Relaxed point defects in ZnMoO4 (P2/c)

Each is one defect in a periodic cell, named by the atoms that it adds and removes. Nearby atoms may have rearranged, and its site needn't be the most stable one. Unless it was free, the lattice is the bulk crystal's, which may come from another functional.

One O vacancy (Mo16O63Zn16), loosely relaxed in r2SCAN:
95
Lattice="9.3533 -5.7417 -0.0011 -9.3533 -5.7417 0.0011 0.0199 -5.7417 -9.7382" pbc="T T T"
O -3.337 -14.958 -9.447
O -3.336 -9.214 -9.44
O 1.333 -9.222 -9.449
O 1.159 -12.255 -9.318
O -3.491 -12.201 -9.282
O 5.828 -12.198 -9.29
O 1.169 -6.424 -9.267
Zn -0.018 -16.236 -8.496
Mo -2.303 -13.269 -8.519
Mo 2.394 -13.253 -8.531
Zn -4.641 -10.407 -8.488
Zn 0.009 -10.405 -8.523
Zn 4.697 -10.397 -8.522
Mo -2.338 -7.534 -8.528
Mo 2.357 -7.524 -8.518
O -5.804 -12.198 -7.762
O -1.117 -12.181 -7.772
O -1.145 -6.461 -7.757
O 3.583 -12.195 -7.739
O -1.292 -14.96 -7.603
O -6.01 -9.211 -7.632
O -1.308 -9.219 -7.593
O 3.372 -9.216 -7.597
O 1.314 -13.77 -7.067
O -3.35 -8.017 -7.015
O 1.324 -8.012 -7.021
O 6.025 -8.002 -7.013
O 1.167 -10.786 -6.857
O 1.149 -5.017 -6.869
O -3.508 -10.782 -6.836
O 5.842 -10.766 -6.848
Zn 0.033 -12.564 -6.092
Mo -7.008 -9.68 -6.09
Mo -2.315 -9.705 -6.079
Mo 2.35 -9.698 -6.088
Mo 7.03 -9.692 -6.089
Zn -4.65 -6.825 -6.067
Zn 0.014 -6.813 -6.089
Zn 4.69 -6.819 -6.084
O -5.809 -10.773 -5.36
O -1.126 -10.774 -5.321
O 3.538 -10.777 -5.337
O -1.136 -5.033 -5.333
O -5.997 -8.003 -5.159
O -1.315 -8.005 -5.165
O 3.355 -7.998 -5.179
O 8.049 -7.998 -5.164
O -8.037 -9.199 -4.583
O -3.349 -9.212 -4.576
O 1.328 -9.211 -4.582
O 6.009 -9.211 -4.582
O 1.154 -12.172 -4.399
O -3.526 -6.441 -4.4
O 1.144 -6.431 -4.414
O 5.835 -6.443 -4.406
Zn -4.679 -10.402 -3.662
Zn 4.707 -10.431 -3.672
Mo -2.332 -7.53 -3.651
Mo 2.341 -7.513 -3.663
Mo 7.024 -7.521 -3.653
Zn 0.008 -4.655 -3.661
Zn 0.026 -10.403 -3.628
Mo -7.016 -7.516 -3.64
O -1.146 -12.186 -2.89
O -1.143 -6.452 -2.897
O -5.827 -6.438 -2.873
O 3.536 -6.431 -2.912
O 3.403 -9.195 -2.773
O -5.998 -9.214 -2.724
O -1.318 -9.214 -2.73
O -1.321 -3.478 -2.731
O 1.34 -8.017 -2.157
O -3.351 -8.009 -2.138
O 6 -8.007 -2.141
O 1.317 -2.261 -2.138
O -3.534 -5.037 -1.957
O 1.147 -5.033 -1.979
O 5.825 -5.033 -1.974
O 1.117 -10.743 -1.919
Mo 2.428 -9.723 -1.262
Mo -2.335 -9.699 -1.217
Zn -4.669 -6.831 -1.204
Zn 0 -6.83 -1.24
Zn 4.674 -6.805 -1.244
Mo -2.338 -3.956 -1.219
Mo 2.338 -3.962 -1.217
Zn 0.006 -1.057 -1.208
O 3.521 -5.052 -0.457
O -1.146 -5.032 -0.465
O -1.141 -10.772 -0.445
O -5.825 -5.032 -0.361
O -1.292 -8.03 -0.286
O 3.315 -8.042 -0.322
O -1.319 -2.263 -0.293
O 3.356 -2.274 -0.292

One O vacancy (Mo16O63Zn16, charge -2), loosely relaxed in r2SCAN:
95
Lattice="9.3533 -5.7417 -0.0011 -9.3533 -5.7417 0.0011 0.0199 -5.7417 -9.7382" pbc="T T T"
O 1.336 -14.926 -9.463
O -3.336 -9.24 -9.454
O 6.019 -9.252 -9.42
O 1.342 -9.186 -9.431
O -3.517 -12.212 -9.289
O 1.163 -12.153 -9.262
O 5.858 -12.202 -9.293
O 1.165 -6.391 -9.199
Mo -2.335 -13.303 -8.547
Mo 2.403 -13.27 -8.544
Zn -4.685 -10.403 -8.537
Zn 0.051 -10.444 -8.538
Zn 4.673 -10.439 -8.511
Mo -2.322 -7.548 -8.523
Mo 2.345 -7.518 -8.52
Zn -8.817 -10.204 -7.866
O -5.816 -12.166 -7.761
O -1.142 -12.232 -7.78
O 3.591 -12.113 -7.805
O -5.963 -9.153 -7.657
O -1.15 -6.506 -7.734
O -1.247 -14.996 -7.579
O -1.307 -9.259 -7.603
O 3.368 -9.196 -7.595
O 1.351 -13.716 -7.032
O -3.365 -8.039 -7.021
O 1.325 -7.974 -6.999
O 6.014 -8.04 -7.024
O -3.527 -10.801 -6.866
O 1.146 -10.766 -6.824
O 5.851 -10.793 -6.837
Zn 0.015 -12.559 -6.113
Mo -2.347 -9.714 -6.101
Mo 2.356 -9.688 -6.085
Mo 7.053 -9.712 -6.105
Zn -4.683 -6.793 -6.118
Zn -0.024 -6.831 -6.062
Zn 4.693 -6.835 -6.107
Mo -6.887 -9.613 -6.023
O -5.812 -10.857 -5.376
O -1.084 -5.058 -5.358
O -1.165 -10.792 -5.335
O 3.546 -10.781 -5.336
O -6.047 -7.965 -5.192
O -1.334 -8.044 -5.164
O 3.372 -8.016 -5.169
O 8.051 -8.021 -5.172
O -3.391 -9.237 -4.59
O 1.313 -9.189 -4.583
O 6.02 -9.235 -4.568
O -8.02 -9.216 -4.535
O 1.089 -12.134 -4.411
O -3.531 -6.456 -4.426
O 5.828 -6.466 -4.423
O 1.157 -6.425 -4.432
Zn 0.002 -10.408 -3.675
Zn 4.675 -10.403 -3.661
Mo 7.012 -7.553 -3.666
Mo 2.343 -7.524 -3.661
Zn 0.021 -4.697 -3.659
Zn -4.689 -10.426 -3.638
Mo -7.109 -7.507 -3.63
Mo -2.359 -7.545 -3.648
O -1.161 -12.225 -2.901
O -5.837 -6.464 -2.927
O -1.15 -6.471 -2.904
O 3.536 -6.436 -2.915
O -6.01 -9.197 -2.722
O -1.329 -9.243 -2.739
O 3.341 -9.214 -2.746
O -1.311 -3.501 -2.732
O -3.38 -8.014 -2.156
O 5.993 -8.03 -2.151
O 1.312 -7.997 -2.149
O 1.266 -2.226 -2.112
O 1.13 -10.777 -1.981
O -3.539 -5.057 -1.978
O 1.143 -5.025 -1.961
O 5.794 -5.035 -1.98
Zn -4.699 -6.795 -1.251
Mo -2.323 -9.734 -1.208
Mo 2.312 -9.683 -1.221
Zn 0.015 -6.808 -1.187
Zn 4.698 -6.8 -1.234
Mo -2.332 -3.976 -1.226
Mo 2.343 -3.939 -1.216
Zn -0.024 -1.003 -1.14
O -1.196 -10.853 -0.531
O -1.148 -5.068 -0.47
O -5.835 -5.027 -0.475
O 3.527 -5.031 -0.48
O -1.333 -8.039 -0.319
O 3.388 -7.995 -0.338
O -1.311 -2.296 -0.293
O 3.349 -2.241 -0.307

One O vacancy (Mo16O63Zn16, charge -1, atomic moments summing to 1 μB), loosely relaxed in r2SCAN:
95
Lattice="9.3533 -5.7417 -0.0011 -9.3533 -5.7417 0.0011 0.0199 -5.7417 -9.7382" pbc="T T T"
O 1.345 -14.933 -9.458
O -3.337 -9.243 -9.464
O 1.342 -9.205 -9.43
O 6.021 -9.242 -9.421
O -3.524 -12.209 -9.29
O 1.173 -12.18 -9.295
O 5.856 -12.201 -9.29
O 1.173 -6.414 -9.216
Mo 2.404 -13.256 -8.551
Mo -2.341 -13.297 -8.548
Zn -4.683 -10.413 -8.549
Zn 0.03 -10.438 -8.546
Zn 4.694 -10.432 -8.517
Mo -2.319 -7.548 -8.527
Mo 2.343 -7.522 -8.52
O -5.82 -12.172 -7.768
O -1.14 -12.227 -7.792
O 3.583 -12.129 -7.805
Zn -8.821 -10.151 -7.834
O -5.954 -9.159 -7.698
O -1.15 -6.514 -7.734
O -1.256 -14.99 -7.579
O -1.313 -9.26 -7.61
O 3.37 -9.214 -7.594
O 1.359 -13.696 -7.042
O -3.362 -8.04 -7.023
O 1.329 -7.981 -6.997
O 6.016 -8.035 -7.021
O -3.528 -10.804 -6.863
O 1.147 -10.764 -6.847
O 5.85 -10.794 -6.84
Zn -0.004 -12.559 -6.116
Mo -2.351 -9.716 -6.104
Mo 2.346 -9.697 -6.092
Mo 7.048 -9.714 -6.101
Zn -4.664 -6.799 -6.119
Zn -0.024 -6.839 -6.068
Zn 4.695 -6.834 -6.104
Mo -6.843 -9.596 -6.017
O -5.798 -10.853 -5.355
O -1.082 -5.05 -5.363
O -1.164 -10.792 -5.344
O 3.53 -10.777 -5.337
O -6.038 -7.951 -5.199
O -1.333 -8.041 -5.167
O 3.37 -8.018 -5.173
O 8.045 -8.021 -5.178
O -3.384 -9.234 -4.589
O 1.315 -9.203 -4.588
O 6.019 -9.242 -4.572
O -8.026 -9.178 -4.522
O 1.094 -12.142 -4.42
O -3.529 -6.455 -4.432
O 5.83 -6.471 -4.417
O 1.166 -6.434 -4.442
Zn -0.011 -10.401 -3.674
Zn 4.667 -10.408 -3.661
Mo -2.36 -7.541 -3.653
Mo 2.345 -7.524 -3.669
Mo 7.02 -7.548 -3.665
Zn 0.032 -4.669 -3.675
Zn -4.68 -10.422 -3.633
Mo -7.123 -7.512 -3.632
O -1.153 -12.217 -2.908
O -5.849 -6.468 -2.936
O -1.151 -6.472 -2.914
O 3.531 -6.443 -2.913
O 3.341 -9.214 -2.751
O -6.014 -9.199 -2.719
O -1.337 -9.238 -2.742
O -1.315 -3.502 -2.738
O -3.382 -8.006 -2.161
O 1.309 -7.995 -2.162
O 6.003 -8.031 -2.148
O 1.275 -2.212 -2.106
O 1.124 -10.768 -1.984
O -3.537 -5.053 -1.985
O 1.145 -5.01 -1.973
O 5.789 -5.034 -1.974
Zn -4.708 -6.81 -1.255
Mo -2.324 -9.731 -1.211
Mo 2.31 -9.685 -1.224
Zn -0.004 -6.813 -1.216
Zn 4.71 -6.806 -1.242
Mo -2.336 -3.978 -1.232
Mo 2.348 -3.947 -1.214
Zn -0.03 -0.997 -1.138
O -1.2 -10.851 -0.535
O -1.149 -5.065 -0.477
O -5.842 -5.034 -0.495
O 3.524 -5.031 -0.473
O -1.338 -8.032 -0.321
O 3.375 -7.982 -0.35
O -1.313 -2.296 -0.298
O 3.346 -2.255 -0.309
